Relaxed surfaces of ThZnAsN (P4/nmm)

Miller indices refer to the conventional cell with roughly a = 4.1 Å, c = 8.9 Å. A slab's termination, or an adsorbate's site, needn't be the most stable one. Unless it was free, the lattice is the bulk crystal's, which may come from another functional.

A (102) slab (8 As, 8 N, 8 Th and 8 Zn atoms), relaxed in r2SCAN+rVV10:
32
Lattice="4.0587 0 0 0 12.1538 0 0 0 26.1925" pbc="T T F"
N 3.044 8.758 7.898
Zn 3.044 2.646 8.124
As 3.044 0.158 8.232
Th 3.044 6.561 8.636
Th 1.015 9.57 8.594
As 1.015 3.878 8.668
Zn 1.015 1.234 9.271
N 1.015 7.424 9.36
Zn 3.044 12.15 10.767
N 3.044 6.082 10.864
As 3.044 9.643 11.297
Th 3.044 3.837 11.565
Th 1.015 6.93 11.678
As 1.015 1.145 11.867
N 1.015 4.705 12.347
Zn 1.015 10.81 12.343
N 3.044 3.338 13.846
Zn 3.044 9.387 13.849
As 3.044 6.898 14.325
Th 3.044 1.113 14.514
Th 1.015 4.206 14.628
As 1.015 10.554 14.895
N 1.015 1.961 15.329
Zn 1.015 8.047 15.426
N 3.044 0.619 16.833
Zn 3.044 6.809 16.921
As 3.044 4.165 17.525
Th 1.015 1.482 17.557
Th 3.044 10.627 17.598
As 1.015 7.885 17.96
Zn 1.015 5.397 18.068
N 1.015 11.439 18.294

A (101) slab (6 As, 6 N, 6 Th and 6 Zn atoms), relaxed in r2SCAN+rVV10:
24
Lattice="4.0587 0 0 0 9.9144 0 0 0 25.8265" pbc="T T F"
Th 3.044 5.641 7.946
N 1.015 6.598 8.176
Zn 3.044 1.93 8.562
As 1.015 3.257 8.742
As 3.044 9.607 9.518
N 3.044 6.044 10.087
Zn 1.015 1.045 10.218
Th 1.015 7.169 10.459
Th 3.044 4.199 11.583
Zn 3.044 0.388 11.988
N 1.015 5.315 11.959
As 1.015 1.814 12.686
As 3.044 8.045 13.14
Zn 1.015 9.472 13.838
N 3.044 4.545 13.868
Th 1.015 5.661 14.243
Th 3.044 2.69 15.368
Zn 3.044 8.815 15.608
N 1.015 3.816 15.74
As 1.015 0.253 16.309
As 3.044 6.602 17.084
Zn 1.015 7.93 17.265
N 3.044 3.262 17.65
Th 1.015 4.219 17.881

A (001) slab (8 As, 8 N, 8 Th and 8 Zn atoms), relaxed in r2SCAN+rVV10:
32
Lattice="5.7399 0 0 0 5.7399 0 0 0 33.7111" pbc="T T F"
Zn 2.87 1.435 8.44
Zn 2.87 4.305 8.44
As 4.567 0 9.008
As 1.173 2.87 9.008
Th 1.43 0 11.178
Th 4.31 2.87 11.178
N 0 1.435 12.329
N 2.87 1.435 12.329
N 0 4.305 12.329
N 2.87 4.305 12.329
Th 4.302 0 13.488
Th 1.438 2.87 13.488
As 1.435 0 15.306
As 4.305 2.87 15.306
Zn 0 1.435 16.855
Zn 2.87 1.435 16.856
Zn 0 4.305 16.855
Zn 2.87 4.305 16.856
As 4.305 0 18.405
As 1.435 2.87 18.405
Th 1.432 0 20.223
Th 4.308 2.87 20.223
N 0 1.435 21.382
N 2.87 1.435 21.382
N 0 4.305 21.382
N 2.87 4.305 21.382
Th 4.3 0 22.533
Th 1.44 2.87 22.533
As 1.697 0 24.703
As 4.043 2.87 24.703
Zn 0 1.435 25.271
Zn 0 4.305 25.271

A (102) slab (12 As, 12 N, 12 Th and 12 Zn atoms), relaxed in r2SCAN+rVV10 with the first 16 atoms held:
48
Lattice="4.0587 0 0 0 12.1538 0 0 0 32.234" pbc="T T F"
N 3.044 3.344 13.851
Zn 3.044 9.421 13.851
As 3.044 6.913 14.328
Th 3.044 1.126 14.588
Th 1.015 4.206 14.626
As 1.015 10.573 14.886
N 1.015 1.988 15.362
Zn 1.015 8.065 15.362
N 3.044 0.633 16.872
Zn 3.044 6.71 16.872
As 3.044 4.202 17.348
Th 1.015 1.496 17.646
Th 3.044 10.569 17.608
As 1.015 7.862 17.906
Zn 1.015 5.354 18.383
N 1.015 11.431 18.383
N 3.044 8.75 7.894
Zn 3.044 2.635 8.124
As 3.044 0.149 8.238
Th 3.044 6.549 8.626
Th 1.015 9.565 8.59
As 1.015 3.87 8.669
Zn 1.015 1.223 9.286
N 1.015 7.414 9.351
Zn 3.044 0 10.78
N 3.044 6.077 10.859
As 3.044 9.632 11.297
Th 3.044 3.826 11.572
Th 1.015 6.927 11.658
As 1.015 1.144 11.879
N 1.015 4.708 12.345
Zn 1.015 10.813 12.333
Zn 3.044 3.962 19.901
N 3.044 10.067 19.889
As 3.044 1.478 20.355
Th 3.044 7.848 20.576
Th 1.015 10.949 20.662
As 1.015 5.143 20.937
N 1.015 8.698 21.375
Zn 1.015 2.621 21.454
Zn 3.044 1.398 22.948
N 3.044 7.362 22.883
Th 3.044 5.21 23.644
Th 1.015 8.226 23.608
As 3.044 10.905 23.565
As 1.015 2.473 23.996
Zn 1.015 12.14 24.11
N 1.015 6.025 24.34
